Relaxed structures: Nb4GaC3

Biaxial strain was applied to Nb4GaC3 in the (0001) plane. Positive strain is tensile. Indices refer to the conventional cell of the ordered crystal (P63/mmc). The atoms and the rest of the lattice relaxed, so that the only stress is the imposed one.

Nb4GaC3 (P63/mmc), relaxed in PBEsol (Quantum ESPRESSO):
{"group": "P6_3/mmc", "cell": {"a": 3.128, "c": 23.789}, "sites": [["C", "2a", 0, 0, 0], ["C", "4f", "1/3", "2/3", 0.6095], ["Ga", "2c", "1/3", "2/3", 0.25], ["Nb", "4e", 0, 0, 0.1585], ["Nb", "4f", "1/3", "2/3", 0.0558]]}

Nb4GaC3 (P63/mmc), -1.6% biaxial strain in the (0001) plane, relaxed in r2SCAN (VASP):
{"group": "P6_3/mmc", "cell": {"a": 3.103, "c": 24.246}, "sites": [["C", "2a", 0, 0, 0], ["C", "4f", "1/3", "2/3", 0.6092], ["Ga", "2c", "1/3", "2/3", 0.25], ["Nb", "4e", 0, 0, 0.1583], ["Nb", "4f", "1/3", "2/3", 0.0556]]}

Nb4GaC3 (P63/mmc), -1.6% biaxial strain in the (0001) plane, relaxed in PBEsol (Quantum ESPRESSO):
{"group": "P6_3/mmc", "cell": {"a": 3.078, "c": 24.115}, "sites": [["C", "2a", 0, 0, 0], ["C", "4f", "1/3", "2/3", 0.6092], ["Ga", "2c", "1/3", "2/3", 0.25], ["Nb", "4e", 0, 0, 0.1582], ["Nb", "4f", "1/3", "2/3", 0.0555]]}

Nb4GaC3 (P63/mmc), -0.8% biaxial strain in the (0001) plane, relaxed in r2SCAN (VASP):
{"group": "P6_3/mmc", "cell": {"a": 3.128, "c": 24.086}, "sites": [["C", "2a", 0, 0, 0], ["C", "4f", "1/3", "2/3", 0.6094], ["Ga", "2c", "1/3", "2/3", 0.25], ["Nb", "4e", 0, 0, 0.1585], ["Nb", "4f", "1/3", "2/3", 0.0558]]}

Nb4GaC3 (P63/mmc), -0.8% biaxial strain in the (0001) plane, relaxed in PBEsol (Quantum ESPRESSO):
{"group": "P6_3/mmc", "cell": {"a": 3.103, "c": 23.953}, "sites": [["C", "2a", 0, 0, 0], ["C", "4f", "1/3", "2/3", 0.6093], ["Ga", "2c", "1/3", "2/3", 0.25], ["Nb", "4e", 0, 0, 0.1583], ["Nb", "4f", "1/3", "2/3", 0.0556]]}

Nb4GaC3 (P63/mmc), +0.8% biaxial strain in the (0001) plane, relaxed in r2SCAN (VASP):
{"group": "P6_3/mmc", "cell": {"a": 3.178, "c": 23.775}, "sites": [["C", "2a", 0, 0, 0], ["C", "4f", "1/3", "2/3", 0.6098], ["Ga", "2c", "1/3", "2/3", 0.25], ["Nb", "4e", 0, 0, 0.1587], ["Nb", "4f", "1/3", "2/3", 0.056]]}

Nb4GaC3 (P63/mmc), +0.8% biaxial strain in the (0001) plane, relaxed in PBEsol (Quantum ESPRESSO):
{"group": "P6_3/mmc", "cell": {"a": 3.153, "c": 23.634}, "sites": [["C", "2a", 0, 0, 0], ["C", "4f", "1/3", "2/3", 0.6097], ["Ga", "2c", "1/3", "2/3", 0.25], ["Nb", "4e", 0, 0, 0.1586], ["Nb", "4f", "1/3", "2/3", 0.0559]]}

Nb4GaC3 (P63/mmc), +1.6% biaxial strain in the (0001) plane, relaxed in r2SCAN (VASP):
{"group": "P6_3/mmc", "cell": {"a": 3.203, "c": 23.624}, "sites": [["C", "2a", 0, 0, 0], ["C", "4f", "1/3", "2/3", 0.61], ["Ga", "2c", "1/3", "2/3", 0.25], ["Nb", "4e", 0, 0, 0.1589], ["Nb", "4f", "1/3", "2/3", 0.0562]]}

Nb4GaC3 (P63/mmc), +1.6% biaxial strain in the (0001) plane, relaxed in PBEsol (Quantum ESPRESSO):
{"group": "P6_3/mmc", "cell": {"a": 3.178, "c": 23.482}, "sites": [["C", "2a", 0, 0, 0], ["C", "4f", "1/3", "2/3", 0.6099], ["Ga", "2c", "1/3", "2/3", 0.25], ["Nb", "4e", 0, 0, 0.1587], ["Nb", "4f", "1/3", "2/3", 0.056]]}

Nb4GaC3 (P63/mmc), +1.6% biaxial strain in the (0001) plane, other dimensions held, relaxed in r2SCAN (VASP):
{"group": "P6_3/mmc", "cell": {"a": 3.203, "c": 23.928}, "sites": [["C", "2a", 0, 0, 0], ["C", "4f", "1/3", "2/3", 0.6095], ["Ga", "2c", "1/3", "2/3", 0.25], ["Nb", "4e", 0, 0, 0.158], ["Nb", "4f", "1/3", "2/3", 0.0559]]}

Nb4GaC3 (P63/mmc), +1.6% biaxial strain in the (0001) plane, other dimensions held, relaxed in PBEsol (Quantum ESPRESSO):
{"group": "P6_3/mmc", "cell": {"a": 3.178, "c": 23.79}, "sites": [["C", "2a", 0, 0, 0], ["C", "4f", "1/3", "2/3", 0.6093], ["Ga", "2c", "1/3", "2/3", 0.25], ["Nb", "4e", 0, 0, 0.1579], ["Nb", "4f", "1/3", "2/3", 0.0557]]}
